Relaxed crystal structures

MoSeS (P-6m2), relaxed in r2SCAN:
{"group": "P-6m2", "cell": {"a": 3.25, "c": 13.314}, "sites": [["Mo", "1c", "1/3", "2/3", 0], ["Mo", "1f", "2/3", "1/3", 0.5], ["S", "2i", "2/3", "1/3", 0.1151], ["Se", "2h", "1/3", "2/3", 0.374]]}

WSeS (P-6m2), relaxed in r2SCAN:
{"group": "P-6m2", "cell": {"a": 3.245, "c": 13.398}, "sites": [["W", "1c", "1/3", "2/3", 0], ["W", "1f", "2/3", "1/3", 0.5], ["S", "2i", "2/3", "1/3", 0.1149], ["Se", "2h", "1/3", "2/3", 0.3741]]}

MoSeS (Pnnm), relaxed in r2SCAN:
{"group": "Pnnm", "cell": {"a": 13.401, "b": 5.619, "c": 3.251}, "sites": [["Mo", "4g", 0.2501, 0.3469, 0], ["S", "4g", 0.3622, 0.68, 0], ["Se", "4g", 0.1228, 0.6807, 0]]}

MoSeS (Pmma), relaxed in r2SCAN:
{"group": "Pmma", "cell": {"a": 13.378, "b": 3.251, "c": 5.626}, "sites": [["Mo", "2e", 0.25, 0, 0.3477], ["Mo", "2f", 0.25, 0.5, 0.8361], ["S", "4i", 0.135, 0, 0.6756], ["Se", "4j", 0.1251, 0.5, 0.1749]]}
